Relaxed crystal structures

Mn7(PO4)6 (P-1), relaxed in r2SCAN+U:
{"group": "P-1", "cell": {"a": 6.337, "b": 8.339, "c": 9.144, "alpha": 100.43, "beta": 108.38, "gamma": 103.19}, "sites": [["Mn", "1a", 0, 0, 0], ["Mn", "2i", 0.0634, 0.7547, 0.5442], ["Mn", "2i", 0.2688, 0.8007, 0.2542], ["Mn", "2i", 0.366, 0.4458, 0.107], ["P", "2i", 0.1093, 0.6116, 0.852], ["P", "2i", 0.2377, 0.1642, 0.7734], ["P", "2i", 0.3919, 0.2247, 0.3654], ["O", "2i", 0.0185, 0.204, 0.6654], ["O", "2i", 0.1023, 0.6119, 0.6838], ["O", "2i", 0.1156, 0.5216, 0.1607], ["O", "2i", 0.1457, 0.782, 0.963], ["O", "2i", 0.2248, 0.981, 0.7143], ["O", "2i", 0.228, 0.2009, 0.9435], ["O", "2i", 0.241, 0.2568, 0.462], ["O", "2i", 0.2731, 0.0512, 0.2375], ["O", "2i", 0.3123, 0.5347, 0.9222], ["O", "2i", 0.368, 0.7713, 0.5134], ["O", "2i", 0.4415, 0.369, 0.2868], ["O", "2i", 0.4609, 0.2843, 0.7746]]}

Mn(SeO3)2 (P21/c), relaxed in r2SCAN+U:
{"group": "P2_1/c", "cell": {"a": 5.074, "b": 6.812, "c": 8.817, "beta": 124.28}, "sites": [["Mn", "2a", 0, 0, 0], ["Se", "4e", 0.3126, 0.1733, 0.7989], ["O", "4e", 0.1946, 0.0863, 0.2451], ["O", "4e", 0.2866, 0.7172, 0.5862], ["O", "4e", 0.2922, 0.1603, 0.9881]]}
